Relaxed structures from a DFT study of a free-standing 2.92 nm thick (110) film of W (Im-3m); 13 atomic layers

They can include metastable forms, forms that only their symmetry keeps from distorting, and reference structures, such as a clean host or a free molecule. Many lattices were held, and may come from another functional.

A film (13 W atoms), relaxed in PBEsol:
13
Lattice="2.7477 0 0 -0.9159 2.5906 0 0 0 41.9" pbc="T T F"
W 0 0 7.68
W 0.916 1.295 9.825
W 0 0 12.054
W 0.916 1.295 14.277
W 0 0 16.504
W 0.916 1.295 18.723
W 0 0 20.95
W 0.916 1.295 23.177
W 0 0 25.396
W 0.916 1.295 27.623
W 0 0 29.846
W 0.916 1.295 32.075
W 0 0 34.22

A film (13 W atoms), relaxed in r2SCAN:
13
Lattice="2.7477 0 0 -0.9159 2.5906 0 0 0 41.9" pbc="T T F"
W 0 0 7.56
W 0.916 1.295 9.723
W 0 0 11.977
W 0.916 1.295 14.218
W 0 0 16.464
W 0.916 1.295 18.705
W 0 0 20.95
W 0.916 1.295 23.195
W 0 0 25.436
W 0.916 1.295 27.682
W 0 0 29.923
W 0.916 1.295 32.177
W 0 0 34.34
